Relaxed structures: amorphous Sb60Sn6Te29Se5

A learned potential made each cell by melting and quenching, and DFT then relaxed it at 0 K.

A cell of the glass, with its volume free (60 Sb, 5 Se, 6 Sn and 29 Te atoms), relaxed in r2SCAN+rVV10:
100
Lattice="14.9314 0 0 0 14.9314 0 0 0 14.9314" pbc="T T T"
Te 0.562 10.19 0.158
Sb 6.271 4.314 0.251
Sb 4.16 7.802 0.276
Sb 2.906 12.872 0.349
Sb 2.926 4.414 0.46
Sb 12.701 10.334 0.719
Sb 9.686 13.54 0.991
Se 10.238 1.148 1.072
Sb 13.829 2.378 1.052
Te 9.332 10.005 1.252
Sb 0.089 13.493 1.622
Sb 6.405 6.738 1.747
Sb 1.338 1.171 2.034
Se 7.282 13.536 1.984
Sb 7.233 2.292 2.123
Te 10.587 5.913 2.061
Sb 2.683 8.9 2.577
Sb 14.802 6.752 2.912
Sb 3.852 11.528 2.851
Sn 7.13 11.034 3.031
Sb 1.641 4.531 3.094
Te 12.585 13.566 3.221
Te 4.682 2.222 3.313
Sb 12.43 1.713 3.5
Sb 12.709 4.866 3.771
Sb 10.653 8.221 3.769
Te 1.317 12.113 4.08
Sb 8.816 3.432 4.233
Sb 4.22 5.318 4.27
Sb 9.552 14.389 4.747
Sb 5.559 14.869 4.818
Te 4.172 8.072 4.866
Te 8.038 8.121 4.851
Sb 14.862 1.315 5.012
Te 13.199 10.262 5.383
Te 8.575 11.844 5.584
Sb 7.242 5.387 5.73
Sb 13.781 13.725 5.819
Se 14.867 4.632 6.047
Sb 11.738 6.591 5.968
Sb 0.69 8.886 5.969
Sb 7.778 1.401 6.056
Se 3.407 0.388 6.282
Te 4.429 11.175 6.567
Sb 3.142 4.07 6.756
Sn 2.091 12.901 6.973
Sb 11.384 2.47 7.077
Sb 11.231 14.517 7.083
Sn 6.47 13.041 7.384
Sb 9.52 5.567 7.544
Te 11.592 9.468 7.474
Sb 14.248 2.523 7.588
Sb 14.446 6.737 7.584
Te 5.67 3.438 7.85
Te 2.506 6.4 8.322
Sb 8.634 8.245 8.292
Te 5.883 7.607 8.478
Te 0.958 10.034 8.556
Sn 4.72 0.592 8.694
Sb 11.194 11.88 9.27
Sb 14.063 12.601 9.313
Sn 4.006 10.586 9.405
Sb 8.589 0.515 9.482
Se 13.412 0.313 9.77
Te 2.483 2.172 9.804
Sb 10.24 2.868 9.757
Te 7.039 11.624 9.843
Te 2.918 13.274 10.066
Te 14.093 4.395 10.175
Sb 11.792 6.099 10.673
Sb 7.589 4.462 10.889
Sb 1.826 5.184 11.021
Te 8.967 7.209 10.983
Sb 4.957 7.942 11.158
Sb 0.231 1.473 11.342
Te 6.678 1.55 11.348
Sb 10.407 14.036 11.338
Sb 13.31 8.55 11.435
Te 10.781 10.134 11.534
Sn 5.367 13.344 11.838
Te 1.378 7.834 11.989
Sb 14.752 11.608 11.972
Te 5.075 5.274 12.145
Sb 11.309 1.697 12.346
Sb 7.273 9.178 12.546
Sb 3.589 11.172 13.027
Sb 0.74 14.156 13.072
Sb 11.788 4.824 13.325
Sb 12.181 11.997 13.293
Te 8.489 13.217 13.289
Sb 8.826 4.522 13.577
Sb 8.707 1.613 13.706
Te 0.552 4.394 13.792
Sb 12.337 7.808 14.095
Sb 2.538 1.679 14.323
Sb 13.18 14.919 14.426
Te 4.791 0.052 14.796
Sb 0.194 7.251 14.768
Sb 8.455 7.67 14.796
Te 5.6 10.24 14.776

A cell of the glass, with its volume free (60 Sb, 5 Se, 6 Sn and 29 Te atoms), relaxed in r2SCAN+rVV10:
100
Lattice="14.9507 0 0 0 14.9507 0 0 0 14.9507" pbc="T T T"
Sb 1.11 4.764 0.5
Sb 12.501 8.116 0.565
Sb 0.457 8.951 0.774
Sb 3.502 3.281 1.1
Te 4.722 14.582 1.163
Sb 10.962 4.16 1.323
Sb 6.643 4.571 1.324
Te 8.956 10.316 1.362
Sb 6.822 12.195 1.618
Sb 9.031 6.202 1.818
Te 13.287 12.966 1.817
Sb 7.552 1.861 2.021
Sb 4.71 7.431 2.077
Te 3.244 9.861 2.116
Te 14.409 2.484 2.26
Sb 2.022 1.067 2.365
Sb 11.004 0.386 2.568
Sb 12.789 5.739 2.885
Sn 14.271 10.559 2.909
Se 9.032 13.932 3.315
Sb 9.77 2.871 3.578
Te 0.703 7.386 3.64
Sb 3.37 5.588 3.939
Te 6.689 8.511 3.909
Se 5.847 4.184 4.061
Te 11.787 9.672 4.098
Sb 13.25 14.595 4.249
Sb 5.684 11.122 4.276
Sb 14.36 4.104 4.677
Sn 8.191 5.359 4.736
Se 5.612 14.475 4.795
Sb 2.421 2.347 4.963
Sb 11.26 6.995 4.964
Sb 2.409 9.14 5.141
Te 0.918 11.607 5.058
Sb 8.361 11.388 5.404
Sb 11.376 12.92 5.651
Te 13.034 2.204 6.323
Sn 0.56 0.635 6.54
Sb 4.504 1.136 6.526
Sb 8.932 1.274 6.643
Sb 4.283 6.784 6.555
Sb 7.298 13.755 6.631
Sb 13.239 10.954 6.713
Te 13.319 6.617 6.896
Te 10.026 4.195 7.135
Te 7.782 7.47 7.258
Te 1.67 7.673 7.486
Te 4.736 10.423 7.495
Sb 11.22 14.86 7.831
Sb 7.788 10.186 8.029
Te 4.424 4.402 8.124
Te 10.815 9.714 8.08
Sb 3.054 14.097 8.119
Te 14.199 12.805 8.749
Te 0.867 2.584 8.791
Sb 12.084 4.992 8.906
Sb 5.577 12.912 8.868
Sb 8.04 2.684 9.055
Sn 0.937 10.351 9.198
Se 9.632 13.191 9.311
Sb 7.907 6.174 9.779
Sb 4.391 8.384 9.787
Sb 13.775 0.961 10.21
Sb 2.884 1.158 10.236
Sb 11.647 11.466 10.162
Te 6.558 0.56 10.451
Se 10.13 2.185 10.539
Sb 10.593 6.954 10.475
Te 13.701 8.795 10.474
Te 1.218 5.734 10.57
Sb 4.009 5.491 10.757
Sb 6.999 8.577 11.067
Sb 0.917 14.344 11.483
Sn 9.302 14.799 11.478
Sb 2.782 10.016 11.552
Sb 13.32 3.069 12.14
Sb 4.083 13.31 12.177
Sb 9.953 10.261 12.295
Te 6.46 11.705 12.279
Te 12.131 14.052 12.349
Sb 1.108 7.837 12.511
Sb 10.477 5.275 12.814
Sb 4.238 3.165 13.041
Sb 1.1 3.108 13.11
Sn 12.71 9.634 13.062
Te 7.066 4.415 13.199
Sb 5.637 0.552 13.416
Te 13.132 6.051 13.643
Sb 6.573 7.236 13.584
Te 14.943 11.224 13.784
Sb 8.084 13.692 14.022
Sb 0.774 0.446 14.162
Sb 12.851 1.087 14.235
Te 3.13 6.485 14.159
Sb 9.407 7.611 14.211
Te 9.066 1.523 14.616
Sb 10.448 12.025 14.555
Sb 5.127 10.529 14.838
Sb 3.09 12.6 14.815

A cell of the glass, with its volume free (60 Sb, 5 Se, 6 Sn and 29 Te atoms), relaxed in r2SCAN+rVV10:
100
Lattice="14.9231 0 0 0 14.9231 0 0 0 14.9231" pbc="T T T"
Sb 13.561 0.12 0.176
Sb 13.134 4.423 0.241
Sb 5.319 10.101 0.17
Sb 4.442 1.785 0.594
Sb 0.89 7.548 0.793
Sb 13.335 11.25 1.089
Sb 0.738 3.484 1.198
Sb 9.69 8.769 1.182
Sb 4.886 6.315 1.417
Sb 13.092 6.95 1.719
Te 7.382 1.387 1.876
Te 11.519 2.763 1.893
Sn 7.994 13.353 1.902
Sb 11.782 13.526 1.901
Te 1.161 14.332 1.875
Sb 2.218 5.63 2.498
Sb 1.598 9.684 2.576
Te 4.4 8.996 2.724
Te 5.091 13.23 2.738
Te 7.914 10.302 2.752
Sb 8.31 4.351 2.896
Te 3.715 2.504 3.379
Te 9.942 6.733 3.387
Te 12.443 9.777 3.412
Sb 0.989 1.688 3.499
Se 5.972 5.207 3.617
Te 14.12 5.989 4.166
Sb 10.26 11.44 4.323
Sb 13.32 14.129 4.287
Sb 0.581 12.28 4.628
Sb 5.687 0.251 4.689
Sb 10.131 1.043 4.735
Sb 12.577 2.625 4.731
Sb 7.77 8.064 5.103
Sn 0.603 8.418 5.249
Te 3.281 6.971 5.448
Sb 3.753 11.464 5.5
Te 7.752 13.085 5.522
Sb 8.744 3.334 5.777
Te 11.131 4.876 5.774
Sn 1.704 4.551 5.934
Se 12.033 12.796 6.215
Sb 1.304 14.618 6.256
Se 11.772 8.492 6.466
Sb 9.576 9.794 6.649
Te 6.018 10.111 6.713
Sb 4.064 14.041 6.826
Sb 14.099 11.189 6.99
Te 3.996 3.43 7.316
Sb 9.533 14.499 7.253
Te 7.291 6.3 7.411
Te 14.832 6.153 7.723
Sb 13.215 2.05 7.759
Te 2.418 10.363 7.833
Sb 4.311 8.132 7.918
Te 7.301 1.035 8.242
Sb 2.337 1.617 8.682
Sb 10.706 3.141 8.724
Sb 11.442 7.073 8.67
Sb 0.439 13.219 8.654
Sb 12.893 14.56 9.401
Sb 8.727 7.665 9.493
Sb 5.34 12.427 9.504
Sb 0.156 3.31 9.626
Sb 1.29 7.446 9.809
Te 9.336 12.245 9.869
Sb 14.63 9.828 10.246
Sb 7.79 3.787 10.544
Sb 11.793 9.298 10.466
Sb 3.473 4.775 10.562
Sb 7.417 14.162 10.572
Se 10.215 1.422 10.668
Sb 12.056 4.773 10.698
Te 3.984 2.013 10.979
Te 5.971 5.934 11.141
Te 5.646 10.098 11.142
Te 3.278 13.514 11.14
Sb 14.417 1.079 11.41
Sb 9.55 5.794 11.761
Sb 12.393 12.492 11.975
Sb 0.051 6.099 12.083
Sn 2.855 10.585 12.181
Sn 8.402 10.61 12.315
Sb 11.967 2.342 12.44
Sb 6.871 1.959 12.632
Sb 14.832 8.839 13.048
Sb 11.992 8.172 13.138
Sb 2.517 5.102 13.303
Te 14.789 12.981 13.538
Te 10.972 14.417 13.479
Sb 1.928 2.302 13.839
Te 3.817 8.059 13.784
Sn 4.541 13.93 13.801
Te 7.307 12.958 13.858
Sb 11.151 10.747 14.1
Sb 5.671 4.163 14.157
Te 7.689 8.167 14.196
Sb 9.036 2.052 14.576
Se 3.162 11.75 14.658
Sb 8.393 4.888 14.887

A cell of the glass, with its volume free (60 Sb, 5 Se, 6 Sn and 29 Te atoms), relaxed in r2SCAN+rVV10:
100
Lattice="14.8832 0 0 0 14.8832 0 0 0 14.8832" pbc="T T T"
Sb 8.064 0.106 0
Sb 9.561 10.658 0.455
Te 0.112 13.081 0.489
Sb 0.844 1.183 0.667
Sb 4.535 5.63 0.707
Te 1.421 4.067 0.76
Sb 10.408 7.914 0.817
Sb 3.12 12.689 0.752
Sn 12.911 4.348 0.912
Sb 3.685 0.668 1.101
Sb 6.596 7.582 1.128
Sb 13.785 9.584 1.32
Te 9.962 4.031 1.538
Te 5.751 11.853 1.881
Sb 6.104 3.533 2.019
Se 3.071 8.998 2.007
Te 11.037 13.679 2.059
Sb 14.303 6.894 2.22
Sb 2.252 6.707 3.326
Sn 9.049 11.734 3.323
Te 12.713 2.602 3.501
Sb 13.473 13.67 3.546
Sb 6.831 0.106 3.618
Sb 0.482 1.413 3.632
Sb 7.469 5.599 3.568
Se 3.504 0.788 3.738
Sb 9.651 7.929 3.682
Se 11.173 10.129 3.734
Sb 9.709 0.769 3.809
Sb 4.127 10.462 3.885
Te 2.015 12.431 3.941
Sb 14.48 10.926 3.957
Se 7.411 9.313 4.073
Sb 4.421 3.41 4.392
Te 12.744 6.957 4.51
Te 1.196 4.104 4.758
Te 5.177 6.299 5.018
Sb 8.981 3.553 5.195
Te 1.832 8.389 5.564
Te 6.074 12.996 5.562
Sn 13.326 4.366 5.746
Sb 6.635 2.034 5.773
Sb 9.872 13.642 5.829
Sb 12.69 13.428 6.339
Sb 7.387 9.999 6.686
Te 1.03 0.806 6.879
Sb 10.339 7.196 6.881
Sn 4.328 14.88 6.902
Sb 10.275 10.152 7.016
Sb 13.072 1.354 7.072
Sb 14.695 7.103 7.262
Sb 13.62 9.763 7.418
Se 2.991 4.633 7.545
Sb 1.257 11.121 7.544
Sb 7.556 7.181 7.645
Sb 10.149 2.874 7.794
Sb 8.792 0.232 8.079
Te 4.38 8.815 8.232
Te 6.108 4.069 8.834
Sn 2.143 2.526 9.018
Te 11.971 6.538 9.134
Te 3.553 13.172 9.234
Sb 0.602 13.421 9.159
Te 7.258 12.076 9.261
Sb 11.01 13.621 9.358
Te 14.607 4.02 9.49
Sb 3.73 6.158 9.556
Sb 4.995 1.255 9.664
Te 12.56 1.084 9.88
Sb 9.811 10.373 9.866
Te 1.003 7.357 9.978
Sb 2.282 9.946 9.964
Sb 8.678 4.027 10.079
Sb 12.65 9.221 10.139
Sb 8.197 7.973 10.318
Sb 5.936 9.76 10.519
Sb 7.757 1.486 11.082
Te 14.664 11.603 11.298
Te 1.128 0.858 11.845
Te 3.321 3.955 11.807
Sb 10.052 13.198 12.005
Sb 14.188 3.218 12.166
Te 4.216 7.881 12.411
Sn 4.012 0.919 12.588
Sb 7.094 13.272 12.619
Sb 5.539 5.412 12.922
Te 4.04 12.816 12.921
Te 12.418 5.765 13.008
Sb 10.176 0.977 13.064
Sb 1.131 5.243 13.094
Sb 13.191 8.484 13.094
Sb 13.652 13.866 13.071
Sb 7.606 10.476 13.229
Sb 11.774 11.489 13.523
Sb 6.808 2.482 13.685
Sb 9.228 4.225 13.734
Sb 8.404 7.072 13.816
Te 0.898 8.847 14.257
Te 12.543 1.341 14.742
Sb 5.188 9.776 14.699

A cell of the glass, with its volume free (60 Sb, 5 Se, 6 Sn and 29 Te atoms), relaxed in r2SCAN+rVV10:
100
Lattice="14.8476 0 0 0 14.8476 0 0 0 14.8476" pbc="T T T"
Sb 5.743 0.529 0.065
Sb 14.759 6.501 0.193
Te 12.732 1.168 0.422
Sb 0.697 11.494 0.358
Sb 8.536 5.361 0.523
Sb 0.367 3.048 0.81
Sb 11.305 9.013 0.783
Sb 11.207 4.511 0.855
Te 8.896 12.36 1.089
Sn 6.818 7.752 1.321
Te 3.157 8.462 1.294
Sb 1.92 0.65 1.405
Se 2.798 4.311 1.395
Sb 11.809 12.699 1.849
Sb 9.765 1.939 2.079
Te 7.452 3.528 2.567
Sb 14.484 14.208 2.59
Sb 1.575 6.2 2.685
Sb 7 10.983 2.769
Sb 5.814 0.913 2.939
Te 14.113 8.943 2.978
Te 4.699 12.775 3.037
Sb 11.96 5.848 3.341
Te 5.348 6.161 3.291
Sb 1.94 9.988 3.407
Te 9.315 7.745 3.451
Sb 3.155 2.035 3.654
Te 14.489 4.22 3.843
Sb 8.821 14.703 3.963
Sb 12.759 1.421 4.058
Sb 12.586 11.057 4.207
Sb 0.296 12.408 4.735
Sb 5.309 8.787 4.787
Se 11.308 14.074 4.8
Te 10.633 3.828 4.853
Sn 7.847 5.577 4.977
Te 7.974 11.743 5.301
Se 2.821 0.05 5.525
Sb 2.582 7.989 5.526
Sb 5.269 13.625 5.712
Te 3.614 4.45 5.986
Sn 9.309 9.04 6.142
Sb 14.258 6.759 6.283
Sb 9.154 1.308 6.445
Te 6.692 2.681 6.386
Sb 14.31 1.644 6.551
Se 6.826 7.831 6.683
Sb 4.968 10.979 6.877
Te 13.937 13.695 6.936
Sb 12.314 4.826 7.283
Sb 2.345 10.035 7.625
Sn 2.637 2.047 7.745
Te 13.432 9.133 7.717
Te 9.971 6.431 7.764
Sb 10.764 12.128 8.001
Sb 0.84 5.056 8.206
Sb 8.462 13.848 8.212
Sb 4.632 5.661 8.299
Te 5.09 0.448 8.686
Sb 7.143 4.129 8.839
Sb 1.763 13.128 8.786
Sb 13.153 1.659 9.36
Sb 10.311 2.611 9.443
Sb 9.427 9.944 9.384
Sb 6.416 11.614 9.363
Sb 11.652 7.957 9.629
Sb 3.354 8.36 9.807
Sb 12.462 13.421 9.939
Sb 13.376 4.807 10.021
Te 1.302 0.679 10.227
Sb 6.231 8.771 10.167
Te 3.462 3.978 10.302
Sb 0.51 6.904 10.554
Sb 14.793 11.639 10.593
Sb 4.122 13.087 10.567
Sb 8.859 0.458 10.686
Sb 5.783 2.277 10.691
Sn 6.815 5.982 11.452
Te 3.137 10.491 11.8
Sb 9.754 11.15 12.016
Te 10.869 3.621 12.123
Te 9.417 7.08 12.072
Te 13.44 9.014 12.144
Te 7.237 12.465 12.23
Sb 10.927 14.087 12.314
Sb 12.751 1.49 12.501
Te 0.865 3.007 12.807
Sb 1.824 5.65 12.911
Sb 5.743 9.723 12.889
Te 0.168 13.293 12.959
Sn 2.976 14.51 13.238
Sb 7.861 3.472 13.272
Te 5.205 6.873 13.683
Sb 12.144 6.884 13.794
Sb 1.118 8.882 13.898
Sb 8.861 9.176 13.934
Te 5.157 3.176 14.208
Sb 8.623 0.806 14.456
Se 12.438 11.179 14.619
Te 3.499 12.073 14.77

A cell of the glass, with its volume free (60 Sb, 5 Se, 6 Sn and 29 Te atoms), relaxed in r2SCAN+rVV10:
100
Lattice="14.9169 0 0 0 14.9169 0 0 0 14.9169" pbc="T T T"
Te 7.097 5.247 0.047
Sb 3.122 14.025 0.032
Sb 2.109 3.161 0.105
Te 4.891 9.634 0.411
Sb 7.405 13.283 0.548
Sb 12.758 13.001 0.767
Te 14.153 4.874 0.878
Sb 5.963 2.175 1.061
Te 1.905 11.658 1.351
Sb 1.242 0.73 1.461
Sn 4.67 6.436 1.468
Sn 12.603 2.467 1.554
Sb 12.393 9.497 1.602
Sb 7.295 10.55 1.719
Te 9.896 3.313 2.04
Sb 11.442 6.782 1.956
Sb 5.153 14.371 2.017
Te 1.851 7.596 2.228
Te 3.846 3.555 2.486
Sb 10.761 14.305 2.732
Sb 14.832 12.628 3.187
Sb 0.621 5.222 3.405
Te 9.162 7.724 3.388
Sb 10.125 11.52 3.377
Sb 3.423 9.488 3.627
Sb 14.199 9.799 3.848
Se 6.88 4.052 3.956
Te 7.946 0.137 4.235
Te 13.918 2.219 4.16
Te 5.841 8.064 4.488
Sb 9.446 4.316 4.606
Te 3.005 0.472 4.768
Sb 5.728 11.884 4.896
Sb 12.666 14.656 4.903
Te 13.56 6.506 4.986
Sb 1.995 12.753 5.303
Sb 12.014 10.762 5.472
Sb 8.496 12.37 5.656
Sb 5.648 5.427 5.766
Sb 10.706 8.17 5.77
Se 2.376 4.3 5.873
Te 2.097 9.478 6.129
Sb 5.453 14.491 6.163
Sb 8.817 1.937 6.285
Sn 1.001 2.074 6.677
Sb 12.029 3.791 6.72
Sn 5.036 9.7 6.893
Se 7.866 5.816 7.119
Te 8.589 9.618 7.116
Sb 11.371 0.961 7.229
Sn 0.017 6.837 7.633
Te 0.31 13.16 7.578
Sb 2.854 6.064 7.745
Te 5.56 2.689 7.819
Sb 7.834 14.179 8.285
Te 14.292 4.066 8.465
Te 12.336 8.208 8.62
Sb 4.039 13.2 8.653
Sb 10.469 5.183 8.86
Te 11.555 12.419 8.865
Sb 2.949 2.068 8.989
Sb 6.49 7.19 8.977
Sb 6.485 11.748 9.103
Sb 1.867 11.287 9.153
Sb 10.166 9.994 9.634
Sb 9.353 2.711 9.75
Sb 6.613 1.18 10.096
Sb 14.12 9.87 10.136
Sb 2.774 4.653 10.266
Sb 5.662 4.671 10.273
Sb 9.762 13.841 10.512
Sb 0.268 1.354 10.603
Sb 11.88 1.622 10.773
Te 4.397 9.219 10.832
Sb 3.891 0.075 10.901
Te 0.587 7.558 10.944
Te 8.526 7.377 10.982
Sb 12.407 4.511 11.053
Sb 8.047 11.647 11.548
Sb 1.93 12.253 11.899
Sb 14.42 13.801 11.86
Sb 8.378 3.904 12.229
Sb 12.153 10.249 12.186
Te 0.182 3.264 12.59
Sb 5.64 6.326 12.818
Sb 6.531 9.09 12.809
Sb 12.457 7.525 12.872
Sn 2.42 8.799 12.979
Te 5.948 12.885 13.077
Te 8.225 1.213 13.211
Se 10.74 4.413 13.231
Te 10.856 13.377 13.479
Sb 11.08 1.294 13.641
Te 4.415 2.12 13.599
Sb 14.49 11.215 13.806
Se 3.284 6.204 13.922
Sb 14.094 0.319 14.392
Sb 9.979 7.232 14.371
Te 9.258 10.046 14.632
Sb 14.418 8.464 14.777
